Relaxed point defects in Hf5TaC4 (C2/m)

Each is one defect in a periodic cell, named by the atoms that it adds and removes. Nearby atoms may have rearranged, and its site needn't be the most stable one. Unless it was free, the lattice is the bulk crystal's, which may come from another functional.

One Hf vacancy (C24Hf29Ta6), relaxed in r2SCAN:
59
Lattice="5.4246 -4.8916 6.3132 5.4246 4.8916 6.3132 -3.1483 0 12.6518" pbc="T T T"
Hf -0.006 0 0.02
Hf 1.791 -1.62 2.166
Hf 1.791 1.62 2.166
Ta -0.78 0 3.156
C 1.433 0 3.674
Hf 5.415 -1.632 6.302
Hf -1.553 0 6.336
Hf 5.415 1.632 6.302
Hf 2.822 0 7.444
Hf 2.818 -3.26 7.46
Hf 2.818 3.26 7.46
C 4.985 -3.259 7.92
C 4.986 0 7.902
C 4.985 3.259 7.92
Hf 7.184 0 8.501
C 2.442 -1.623 8.944
C 2.442 1.623 8.944
Ta 4.637 -1.639 9.478
Ta 4.637 1.639 9.478
C 6.828 -1.632 10.009
C 6.828 1.632 10.009
C -0.169 0 10.098
Hf 2.099 -3.249 10.478
Hf 2.09 0 10.454
Hf 2.099 3.249 10.478
C 4.297 -3.259 11.046
C 4.297 3.259 11.046
C 4.273 0 11.053
Hf 6.456 -3.264 11.49
Hf 6.438 0 11.502
Hf 6.456 3.264 11.49
Hf 3.827 -1.603 12.669
Hf 3.827 1.603 12.669
Hf 1.276 -3.24 13.775
Hf 1.276 3.24 13.775
C 3.424 -3.246 14.247
C 3.472 0 14.221
C 3.424 3.246 14.247
Hf 5.607 -3.259 14.854
Hf 5.654 0 14.85
Hf 5.607 3.259 14.854
C 0.861 -1.687 15.251
C 7.878 0 15.271
C 0.861 1.687 15.251
Ta 3.061 -1.596 15.766
Ta 3.061 1.596 15.766
C 5.254 -1.637 16.36
C 5.254 1.637 16.36
Hf 0.561 0 16.631
C 2.696 0 17.327
C 2.687 -3.255 17.355
C 2.687 3.255 17.355
Hf 4.861 0 17.837
Hf 4.834 -3.261 17.856
Hf 4.834 3.261 17.856
C 6.287 0 21.557
Ta 8.466 0 22.128
Hf 5.933 -1.612 23.094
Hf 5.933 1.612 23.094

One Ta vacancy (C24Hf30Ta5), relaxed in r2SCAN:
59
Lattice="5.4246 -4.8916 6.3132 5.4246 4.8916 6.3132 -3.1483 0 12.6518" pbc="T T T"
Hf 0.044 0 0.065
Hf 1.723 -1.598 2.259
Hf 1.723 1.598 2.259
C 1.521 0 3.836
Hf 2.925 -3.288 7.446
Hf 2.893 0 7.426
Hf 2.925 3.288 7.446
C 5.051 -3.171 7.844
C 5.051 3.171 7.844
C 5.031 0 7.921
Hf 7.185 0 8.552
C 2.455 -1.638 8.883
C 2.455 1.638 8.883
Ta 4.638 -1.678 9.476
Ta -2.361 0 9.489
Ta 4.638 1.678 9.476
C -0.167 0 9.99
C 6.82 -1.638 10.069
C 6.82 1.638 10.069
Hf 2.128 -3.293 10.38
Hf 2.09 0 10.4
Hf 2.128 3.293 10.38
C 4.245 0 11.032
C 4.225 -3.171 11.108
C 4.225 3.171 11.108
Hf 6.35 -3.288 11.506
Hf -0.517 -1.628 11.494
Hf 6.382 0 11.526
Hf -0.517 1.628 11.494
Hf 6.35 3.288 11.506
Hf 3.779 -1.606 12.648
Hf 3.779 1.606 12.648
Hf 1.205 0 13.796
C 3.397 -3.265 14.238
C 3.372 0 14.243
C 3.397 3.265 14.238
Hf 5.619 -3.254 14.798
Hf 5.564 0 14.797
Hf 5.619 3.254 14.798
C 7.754 0 15.116
C 0.864 -1.634 15.291
C 0.864 1.634 15.291
Ta 3.063 -1.644 15.802
Ta 3.063 1.644 15.802
C 5.263 -1.634 16.313
C 5.263 1.634 16.313
Hf 0.508 -3.254 16.806
Hf 0.562 0 16.807
Hf 0.508 3.254 16.806
C 2.73 -3.265 17.367
C 2.755 0 17.361
C 2.73 3.265 17.367
Hf 4.922 0 17.808
Hf 9.231 0 18.887
Hf 2.348 -1.606 18.956
Hf 2.348 1.606 18.956
Hf 6.644 -1.628 20.11
Hf 6.644 1.628 20.11
C 6.293 0 21.614

One C vacancy (C23Hf30Ta6), relaxed in r2SCAN:
59
Lattice="5.4246 -4.8916 6.3132 5.4246 4.8916 6.3132 -3.1483 0 12.6518" pbc="T T T"
C 1.413 0 3.72
Hf 5.439 -1.622 6.337
Hf 5.439 1.622 6.337
Hf 2.857 -3.258 7.44
Hf 2.838 0 7.442
Hf 2.857 3.258 7.44
C 5.012 -3.264 7.919
C 5.003 0 7.921
C 5.012 3.264 7.919
Hf 7.205 -3.261 8.509
Hf 7.189 0 8.519
Hf 7.205 3.261 8.509
C 2.445 -1.628 8.917
C 2.445 1.628 8.917
Ta 4.64 -1.62 9.475
Ta 4.64 1.62 9.475
C 6.827 -1.628 10.034
C -0.163 0 10.002
C 6.827 1.628 10.034
Hf 2.082 -3.261 10.431
Hf 2.082 3.261 10.431
Hf 2.077 0 10.456
C 4.274 -3.26 11.034
C 4.26 0 11.047
C 4.274 3.26 11.034
Hf 6.438 -3.263 11.502
Hf -0.525 -1.614 11.528
Hf 6.418 0 11.532
Hf -0.525 1.614 11.528
Hf 6.438 3.263 11.502
Hf 3.835 -1.671 12.592
Hf -3.119 0 12.643
Hf 3.835 1.671 12.592
Hf 1.183 0 13.735
Hf 1.244 -3.23 13.773
Hf 1.244 3.23 13.773
C 3.416 -3.245 14.229
C 3.416 3.245 14.229
Hf 5.605 -3.246 14.821
Hf 5.65 0 14.796
Hf 5.605 3.246 14.821
C 7.863 0 15.226
C 0.884 -1.629 15.283
C 0.884 1.629 15.283
Ta 10.059 0 15.784
Ta 3.043 -1.724 15.888
Ta 3.043 1.724 15.888
C 5.248 -1.624 16.322
C 5.248 1.624 16.322
Hf 0.508 -3.275 16.784
Hf 0.535 0 16.766
Hf 0.508 3.275 16.784
C 2.713 -3.243 17.363
C 2.72 0 17.353
C 2.713 3.243 17.363
Hf 4.88 0 17.797
Hf 9.261 0 18.95
C 6.291 0 21.555
Ta 8.495 0 22.079
